Relaxed structures from a DFT study of CF2 adsorbed on a free monolayer of MoS2

They can include metastable forms and reference structures, such as a clean host or a free molecule. Learned potentials proposed many of the starting structures, and made any amorphous part.

A slab (CF2Mo16S32), relaxed in r2SCAN+rVV10 with the first atom held:
51
Lattice="12.6927 0 0 -6.3464 10.9922 0 0 0 20" pbc="T T F"
S 1.587 0.916 5
S 4.758 0.916 4.998
S 7.932 0.916 4.997
S 11.104 0.916 4.996
S 0 3.667 4.996
S 3.173 3.665 5
S 6.344 3.667 4.997
S 9.518 3.666 4.997
S -1.586 6.414 4.997
S 1.586 6.414 5
S 4.759 6.414 5
S 7.931 6.414 4.997
S -3.174 9.163 4.999
S -0.002 9.162 5
S 3.172 9.161 5
S 6.346 9.161 5
Mo -0.004 1.835 6.55
Mo 3.175 1.833 6.556
Mo 6.346 1.834 6.551
Mo 9.518 1.833 6.552
Mo -1.588 4.582 6.552
Mo 1.586 4.581 6.554
Mo 4.759 4.582 6.555
Mo 7.932 4.582 6.552
Mo -3.174 7.329 6.551
Mo -0.001 7.33 6.554
Mo 3.173 7.33 6.555
Mo 6.345 7.33 6.555
Mo -4.76 10.075 6.556
Mo -1.588 10.078 6.557
Mo 1.585 10.078 6.554
Mo 4.759 10.078 6.554
S 1.583 0.919 8.101
S 4.764 0.919 8.11
S 7.931 0.919 8.108
S 11.104 0.919 8.108
S -0.002 3.666 8.108
S 3.172 3.666 8.112
S 6.347 3.665 8.108
S 9.518 3.666 8.107
S -1.589 6.413 8.108
S 1.585 6.413 8.11
S 4.759 6.413 8.111
S 7.933 6.413 8.109
S -3.173 9.157 8.11
S -0.001 9.162 8.111
S 3.172 9.162 8.11
S 6.345 9.161 8.112
C 2.584 0.34 10.884
F 2.483 1.563 11.333
F -4.847 10.735 11.302

A slab (CF2Mo16S32), relaxed in r2SCAN+rVV10 with the first atom held:
51
Lattice="12.6927 0 0 -6.3464 10.9922 0 0 0 20" pbc="T T F"
S 1.587 0.916 5
S 4.76 0.915 4.999
S 7.933 0.916 4.999
S 11.107 0.916 5
S 0 3.664 4.999
S 3.173 3.664 4.999
S 6.348 3.665 5.001
S 9.519 3.665 4.999
S -1.587 6.412 5
S 1.586 6.412 5
S 4.76 6.413 4.999
S 7.934 6.411 5
S -3.173 9.16 5
S 0 9.16 5
S 3.173 9.161 5
S 6.347 9.16 5
Mo 0 1.832 6.555
Mo 3.174 1.832 6.555
Mo 6.347 1.829 6.554
Mo 9.52 1.833 6.554
Mo -1.587 4.58 6.554
Mo 1.586 4.58 6.555
Mo 4.758 4.582 6.553
Mo 7.936 4.581 6.558
Mo -3.173 7.328 6.555
Mo 0 7.328 6.555
Mo 3.173 7.329 6.555
Mo 6.347 7.328 6.555
Mo -4.759 10.076 6.555
Mo -1.587 10.076 6.556
Mo 1.587 10.076 6.555
Mo 4.76 10.076 6.555
S 1.587 0.916 8.11
S 4.76 0.916 8.111
S 7.934 0.916 8.111
S 11.106 0.917 8.11
S 0 3.664 8.11
S 3.173 3.664 8.11
S 6.345 3.663 8.102
S 9.522 3.664 8.112
S -1.587 6.412 8.111
S 1.587 6.412 8.11
S 4.759 6.414 8.11
S 7.933 6.413 8.112
S -3.173 9.16 8.111
S 0 9.16 8.111
S 3.173 9.16 8.11
S 6.347 9.16 8.11
C 7.282 4.267 10.897
F 6.291 5.057 11.218
F 6.979 3.119 11.443

A slab (CF2Mo16S32), relaxed in r2SCAN+rVV10 with the first atom held:
51
Lattice="12.6927 0 0 -6.3464 10.9922 0 0 0 20" pbc="T T F"
S 1.587 0.916 5
S 4.761 0.917 4.998
S 7.934 0.917 4.999
S 11.106 0.917 4.998
S 0 3.666 4.998
S 3.174 3.666 4.998
S 6.347 3.666 4.999
S 9.52 3.666 4.999
S -1.586 6.414 4.999
S 1.587 6.413 4.999
S 4.761 6.414 4.999
S 7.934 6.414 4.999
S -3.174 9.161 4.999
S 0 9.161 4.999
S 3.174 9.161 4.999
S 6.348 9.162 4.999
Mo -0.002 1.835 6.553
Mo 3.176 1.834 6.552
Mo 6.347 1.833 6.554
Mo 9.52 1.833 6.554
Mo -1.586 4.582 6.555
Mo 1.587 4.581 6.554
Mo 4.761 4.582 6.554
Mo 7.934 4.582 6.554
Mo -3.173 7.33 6.554
Mo 0 7.329 6.554
Mo 3.174 7.329 6.554
Mo 6.347 7.33 6.554
Mo -4.759 10.075 6.557
Mo -1.587 10.077 6.553
Mo 1.587 10.078 6.554
Mo 4.761 10.077 6.553
S 1.587 0.919 8.101
S 4.761 0.917 8.11
S 7.933 0.917 8.11
S 11.106 0.917 8.11
S 0 3.666 8.11
S 3.174 3.666 8.11
S 6.347 3.666 8.11
S 9.52 3.666 8.11
S -1.586 6.414 8.11
S 1.587 6.413 8.109
S 4.761 6.414 8.11
S 7.933 6.414 8.11
S -3.172 9.161 8.111
S 0 9.162 8.109
S 3.174 9.162 8.109
S 6.346 9.161 8.111
C -4.731 10.799 10.888
F 2.72 0.387 11.277
F 0.66 0.551 11.38
